Relaxed structures from a DFT study of a free-standing (111) film of 5 cation layers cut from polar orthorhombic (Pca21) Hf0.5Zr0.5O2; polar axis c, Hf and Zr in alternate planes, 1×2 cell, with 3 × (F⁻ added on the positive face and O replaced by F on the negative face) per 91 Å² cell

They can include metastable forms, forms that only their symmetry keeps from distorting, and reference structures, such as a clean host or a free molecule. Many lattices were held, and may come from another functional. Learned potentials proposed many of the starting structures, and made any amorphous part.

A film (6 F, 20 Hf, 77 O and 20 Zr atoms), relaxed in r2SCAN+rVV10:
123
Lattice="7.1419 0 0 7.0829 12.7104 0 0 0 28.3" pbc="T T F"
F 11.668 9.571 7.023
F 9.28 10.995 7.211
F 0.875 0.324 7.389
O 5.551 4.799 7.405
O 8.856 5.619 7.418
O 3.683 2.616 7.54
O 12.6 12.15 7.532
O 7.371 9.008 7.591
O 10.926 7.066 7.835
Zr 3.676 4.87 8.098
Zr 7.205 11.038 8.071
O 7.01 2.571 8.172
Hf 5.282 1.405 8.354
Zr 1.958 1.827 8.375
Hf 7.292 4.714 8.364
Hf 8.933 7.664 8.356
Zr 5.471 8.123 8.352
Hf 10.959 11.015 8.447
O 3.4 0.312 8.788
O 6.973 6.759 8.812
O 9.881 9.322 9.114
O 9.156 3.75 9.202
O 12.731 10.071 9.193
O 8.085 11.485 9.739
O 5.881 0.358 9.929
O 4.435 5.199 9.88
O 4.426 2.376 10.138
O 9.179 6.688 10.061
O 1.651 1.427 10.328
O 5.125 7.738 10.323
O 7.104 4.624 10.457
O 7.544 8.834 10.544
O 10.926 11.147 10.556
Zr 3.625 0.524 11.056
Zr 7.093 6.901 11.091
Zr 9.005 10.1 11.114
Hf 8.77 3.396 11.315
Zr 5.283 3.814 11.282
Hf 12.461 9.71 11.337
Hf 7.24 0.243 11.386
Hf 10.734 6.596 11.392
O 6.97 2.33 11.837
O 10.541 8.685 11.819
O 3.111 4.643 11.902
O 6.624 11.093 11.957
O 9.13 12.086 12.069
O 5.564 5.768 12.166
O 5.07 0.533 12.425
O 2.768 2.062 12.464
O 8.53 6.853 12.501
O 6.13 8.342 12.633
O 7.983 4.157 13.194
O 8.708 9.719 13.228
O 11.54 10.504 13.205
O 5.152 3.4 13.306
O 0.223 0.352 13.591
O 10.845 6.677 13.586
Zr 7.029 2.44 14.01
Zr 10.586 8.801 13.976
Zr 8.953 5.691 14.125
Hf 8.813 11.674 14.146
Zr 12.526 12.043 14.055
Hf 5.254 5.364 14.224
Hf 3.612 2.194 14.302
Hf 7.187 8.561 14.31
O 3.34 0.153 14.483
O 6.867 6.521 14.613
O 3.395 4.28 14.83
O 6.961 10.635 14.799
O 5.497 1.391 15.047
O 1.593 2.269 15.144
O 9.064 7.744 15.068
O 5.12 8.649 15.178
O 6.364 4.012 15.435
O 9.896 10.355 15.409
O 8.153 12.401 16.135
O 4.549 6.06 16.164
O 12.295 11.76 16.208
O 8.753 5.407 16.261
O 3.693 2.287 16.556
O 7.252 8.66 16.56
Zr 3.459 4.433 16.933
Zr 7.01 10.814 16.906
Zr 1.813 1.322 17.033
Zr 5.352 7.71 16.983
Hf 5.247 0.992 17.151
Hf 7.164 4.242 17.231
Hf 8.802 7.365 17.154
Hf 10.702 10.61 17.209
O 6.93 2.147 17.335
O 10.478 8.497 17.356
O 6.934 6.291 17.767
O 10.511 12.627 17.791
O 9.013 3.423 17.942
O 12.558 9.778 17.933
O 5.193 4.184 18.092
O 8.722 10.502 18.065
O 13.56 12.391 18.328
O 9.994 6.029 18.376
O 1.617 1.109 19.131
O 4.571 1.756 19.119
O 5.152 7.451 19.13
O 8.143 8.039 19.161
O 10.797 10.678 19.53
O 7.301 4.393 19.572
Zr 6.937 6.463 19.868
Zr 3.487 0.079 19.983
Hf 8.759 2.95 19.966
Zr 5.324 3.437 19.979
Hf 12.293 9.345 19.952
Zr 8.87 9.819 19.967
Hf 10.677 6.355 20.179
Hf 14.128 12.677 20.202
O 3.275 4.119 20.337
O 6.841 10.415 20.281
O 6.927 2.109 20.678
O 10.481 8.406 20.702
O 5.305 5.51 20.778
O 8.838 11.831 20.78
O 12.277 12.519 20.955
F 8.746 6.208 21.051
F 6.321 8.032 21.244
F 2.767 1.704 21.277

A film (6 F, 20 Hf, 77 O and 20 Zr atoms), relaxed in r2SCAN+rVV10:
123
Lattice="7.1419 0 0 7.0829 12.7104 0 0 0 28.3" pbc="T T F"
F 8.116 3.216 7.015
F 5.739 4.647 7.222
F 9.11 11.239 7.283
O 8.921 5.779 7.449
O 12.363 11.925 7.387
O 4.267 6.758 7.509
O 3.825 2.68 7.618
O 7.257 9.039 7.569
O 7.405 0.673 7.824
Zr 3.657 4.872 8.073
Zr 7.07 11.241 8.137
O 10.431 9.09 8.222
Zr 1.922 1.823 8.336
Hf 8.863 7.723 8.308
Zr 5.448 8.1 8.324
Hf 5.352 1.407 8.44
Hf 7.407 4.679 8.431
Hf 10.886 11.081 8.447
O 3.379 0.368 8.803
O 6.958 6.688 8.824
O 6.465 2.931 9.124
O 9.196 3.75 9.217
O 12.678 10.117 9.201
O 4.666 5.094 9.748
O 9.57 6.609 9.796
O 8.12 11.465 9.788
O 5.755 0.116 9.936
O 8.039 8.632 10.175
O 1.605 1.396 10.331
O 4.274 2.27 10.337
O 5.179 7.781 10.326
O 10.704 10.985 10.531
O 7.363 4.781 10.587
Zr 7.129 6.857 11.045
Zr 3.553 0.488 11.073
Zr 5.451 3.729 11.105
Hf 8.86 3.351 11.316
Hf 12.336 9.717 11.314
Zr 8.84 10.118 11.26
Hf 7.205 0.2 11.367
Hf 3.651 6.538 11.362
O 7.004 2.283 11.849
O 3.202 4.6 11.829
O 10.523 8.648 11.846
O 6.746 10.919 11.823
O 5.589 5.739 12.107
O 9.094 12.111 12.158
O 8.668 6.758 12.341
O 5.077 0.385 12.4
O 2.725 1.989 12.539
O 6.344 8.382 12.47
O 5.185 3.356 13.245
O 8.056 4.107 13.211
O 11.589 10.463 13.2
O 8.71 9.735 13.309
O 0.161 0.29 13.597
O 3.737 6.661 13.599
Zr 7.043 2.417 13.988
Zr 10.572 8.776 13.986
Hf 5.269 5.307 14.145
Zr 8.969 5.684 14.073
Zr 12.495 12.042 14.12
Hf 8.804 11.703 14.212
Hf 3.631 2.206 14.303
Hf 7.159 8.556 14.306
O 3.357 0.145 14.536
O 6.898 6.497 14.478
O 3.411 4.27 14.807
O 6.94 10.628 14.835
O 9.033 7.743 15.036
O 5.506 1.386 15.061
O 5.146 8.593 15.125
O 1.594 2.241 15.166
O 6.379 4.001 15.409
O 9.935 10.357 15.423
O 4.601 6.032 16.143
O 8.763 5.409 16.236
O 8.145 12.394 16.17
O 12.294 11.759 16.258
O 3.705 2.296 16.568
O 7.237 8.636 16.568
Zr 3.471 4.437 16.914
Zr 7.003 10.803 16.937
Zr 1.825 1.331 17.044
Zr 5.34 7.687 16.981
Hf 8.797 7.352 17.143
Hf 5.251 0.998 17.171
Hf 7.165 4.235 17.208
Hf 10.701 10.611 17.236
O 10.485 8.479 17.317
O 6.931 2.148 17.354
O 6.94 6.279 17.761
O 10.506 12.629 17.811
O 9.017 3.428 17.939
O 12.548 9.765 17.941
O 5.2 4.179 18.089
O 8.724 10.481 18.077
O 10.01 6.028 18.359
O 13.562 12.387 18.352
O 1.618 1.111 19.145
O 4.571 1.753 19.133
O 5.156 7.443 19.128
O 8.158 8.025 19.159
O 10.796 10.669 19.547
O 7.305 4.392 19.574
Zr 6.942 6.454 19.864
Zr 3.486 0.079 20
Hf 8.762 2.954 19.965
Zr 5.332 3.438 19.977
Hf 12.294 9.333 19.961
Zr 8.868 9.807 19.983
Hf 3.537 6.342 20.172
Hf 14.13 12.683 20.22
O 3.278 4.122 20.333
O 6.843 10.402 20.287
O 6.928 2.111 20.686
O 10.485 8.393 20.707
O 5.308 5.506 20.778
O 8.836 11.825 20.792
F 8.75 6.199 21.049
O 12.277 12.515 20.971
F 6.329 8.021 21.244
F 2.767 1.708 21.285

A film (6 F, 20 Hf, 77 O and 20 Zr atoms), relaxed in r2SCAN+rVV10:
123
Lattice="7.1419 0 0 7.0829 12.7104 0 0 0 28.2" pbc="T T F"
F 8.117 3.231 6.983
F 5.741 4.66 7.19
F 9.111 11.252 7.26
O 8.92 5.798 7.413
O 12.366 11.94 7.36
O 4.28 6.773 7.467
O 7.257 9.057 7.541
O 3.828 2.696 7.59
O 7.408 0.687 7.798
Zr 3.658 4.899 8.044
Zr 7.072 11.258 8.112
O 10.439 9.104 8.185
Zr 1.926 1.841 8.305
Hf 8.866 7.74 8.276
Zr 5.451 8.117 8.292
Hf 5.352 1.424 8.413
Hf 7.407 4.695 8.398
Hf 10.89 11.095 8.42
O 3.381 0.382 8.774
O 6.963 6.705 8.798
O 6.469 2.946 9.094
O 9.198 3.767 9.185
O 12.682 10.133 9.177
O 4.683 5.109 9.712
O 9.603 6.616 9.744
O 8.12 11.48 9.767
O 5.755 0.13 9.913
O 8.058 8.64 10.144
O 1.609 1.411 10.301
O 4.279 2.282 10.305
O 5.182 7.799 10.295
O 10.704 10.996 10.503
O 7.368 4.796 10.556
Zr 3.556 0.502 11.044
Zr 7.126 6.87 11.015
Zr 5.453 3.745 11.07
Zr 8.844 10.131 11.237
Hf 7.21 0.212 11.338
Hf 8.862 3.366 11.281
Hf 3.656 6.551 11.332
Hf 12.337 9.732 11.288
O 7.005 2.296 11.815
O 3.213 4.608 11.788
O 10.529 8.659 11.825
O 6.747 10.934 11.8
O 5.591 5.754 12.077
O 9.099 12.125 12.134
O 8.679 6.76 12.294
O 5.072 0.404 12.383
O 6.356 8.398 12.435
O 2.731 2.003 12.505
O 5.191 3.372 13.215
O 8.058 4.12 13.176
O 11.59 10.479 13.175
O 8.717 9.753 13.285
O 7.306 0.306 13.568
O 3.741 6.671 13.57
Zr 7.038 2.436 13.948
Zr 8.973 5.698 14.038
Zr 10.58 8.787 13.968
Hf 5.275 5.322 14.121
Zr 12.498 12.052 14.096
Hf 8.806 11.715 14.188
Hf 3.642 2.219 14.262
Hf 7.165 8.572 14.276
O 6.904 6.511 14.441
O 3.354 0.164 14.521
O 3.413 4.278 14.77
O 6.941 10.642 14.809
O 5.51 1.398 15.031
O 9.034 7.751 14.994
O 1.6 2.255 15.115
O 5.156 8.603 15.09
O 6.383 4.015 15.391
O 9.939 10.378 15.408
O 4.607 6.038 16.112
O 8.12 12.408 16.143
O 8.759 5.407 16.196
O 12.297 11.766 16.242
O 3.706 2.309 16.54
O 7.255 8.66 16.529
Zr 3.472 4.453 16.876
Zr 7.001 10.798 16.918
Zr 1.808 1.359 16.959
Zr 5.365 7.694 16.959
Hf 5.257 1.016 17.13
Hf 8.802 7.348 17.114
Hf 7.16 4.28 17.2
Hf 10.714 10.59 17.224
O 6.936 2.159 17.319
O 10.49 8.489 17.262
O 6.945 6.309 17.741
O 10.482 12.645 17.752
O 9.01 3.428 17.906
O 12.563 9.761 17.932
O 5.19 4.163 18.061
O 8.74 10.525 18.081
O 10.004 6.012 18.314
O 13.541 12.412 18.332
O 1.608 1.092 19.103
O 4.593 1.707 19.138
O 5.1 7.421 19.058
O 8.233 8.058 19.068
O 7.29 4.382 19.571
O 10.823 10.738 19.588
Zr 3.395 0.102 19.854
Hf 8.751 2.995 19.921
Zr 6.923 6.583 19.941
Zr 5.343 3.466 19.952
Hf 5.192 9.264 20.002
Zr 8.849 9.799 19.976
Hf 7.141 0.001 20.143
Hf 10.677 6.349 20.127
O 6.83 10.549 20.243
O 3.267 4.11 20.285
O 6.931 2.074 20.666
O 5.279 5.483 20.749
O 10.474 8.414 20.675
O 8.852 11.884 20.778
F 8.783 6.196 21.021
F 12.292 12.587 21.025
O 6.407 8.084 21.112
F 2.781 1.697 21.217
